Relaxed crystal structures

CeNiAl4 (Cmcm), relaxed in PBE:
{"group": "Cmcm", "cell": {"a": 4.12, "b": 15.609, "c": 6.621}, "sites": [["Ce", "4c", 0, 0.3853, 0.25], ["Ni", "4c", 0, 0.7264, 0.25], ["Al", "4a", 0, 0, 0], ["Al", "4c", 0, 0.5776, 0.25], ["Al", "8f", 0, 0.1895, 0.053]]}

CeNi2Pt3 (P6/mmm), relaxed in PBE:
{"group": "P6/mmm", "cell": {"a": 5.329, "c": 4.099}, "sites": [["Ce", "1a", 0, 0, 0], ["Ni", "2c", "1/3", "2/3", 0], ["Pt", "3g", 0.5, 0, 0.5]]}

Ni3Pt5Al8 (Pm-3m), relaxed in PBE:
{"group": "Pm-3m", "cell": {"a": 6.049}, "sites": [["Pt", "1a", 0, 0, 0], ["Pt", "1b", 0.5, 0.5, 0.5], ["Ni", "3c", 0, 0.5, 0.5], ["Pt", "3d", 0.5, 0, 0], ["Al", "8g", 0.254, 0.254, 0.254]]}

Nb3Ni9Al4 (Pm-3m), relaxed in PBE:
{"group": "Pm-3m", "cell": {"a": 5.93}, "sites": [["Ni", "1a", 0, 0, 0], ["Al", "1b", 0.5, 0.5, 0.5], ["Nb", "3c", 0, 0.5, 0.5], ["Al", "3d", 0.5, 0, 0], ["Ni", "8g", 0.2495, 0.2495, 0.2495]]}

Nb3Ni8Al5 (Pm-3m), relaxed in PBE:
{"group": "Pm-3m", "cell": {"a": 5.958}, "sites": [["Al", "1a", 0, 0, 0], ["Al", "1b", 0.5, 0.5, 0.5], ["Nb", "3c", 0, 0.5, 0.5], ["Al", "3d", 0.5, 0, 0], ["Ni", "8g", 0.2496, 0.2496, 0.2496]]}

Ni7Pt2Al7 (R-3m), relaxed in PBE:
{"group": "R-3m", "cell": {"a": 8.313, "c": 10.18}, "sites": [["Ni", "3a", 0, 0, 0], ["Al", "3b", 0, 0, 0.5], ["Al", "9d", 0.5, 0, 0.5], ["Al", "9e", 0.5, 0, 0], ["Pt", "6c", 0, 0, 0.2505], ["Ni", "18h", 0.1667, 0.8333, 0.0843]]}

Ti3Ni4Al (Im-3m), relaxed in PBE:
{"group": "Im-3m", "cell": {"a": 5.973}, "sites": [["Al", "2a", 0, 0, 0], ["Ti", "6b", 0, 0.5, 0.5], ["Ni", "8c", 0.25, 0.25, 0.25]]}

Ti3Ni4Al (P4/mmm), relaxed in PBE:
{"group": "P4/mmm", "cell": {"a": 4.253, "c": 5.888}, "sites": [["Al", "1a", 0, 0, 0], ["Ti", "1b", 0, 0, 0.5], ["Ti", "1c", 0.5, 0.5, 0], ["Ti", "1d", 0.5, 0.5, 0.5], ["Ni", "4i", 0, 0.5, 0.253]]}

Ti2Ni3Al (P-3m1), relaxed in PBE:
{"group": "P-3m1", "cell": {"a": 4.207, "c": 5.163}, "sites": [["Al", "1a", 0, 0, 0], ["Ti", "2d", "1/3", "2/3", 0.309], ["Ni", "1b", 0, 0, 0.5], ["Ni", "2d", "1/3", "2/3", 0.7937]]}
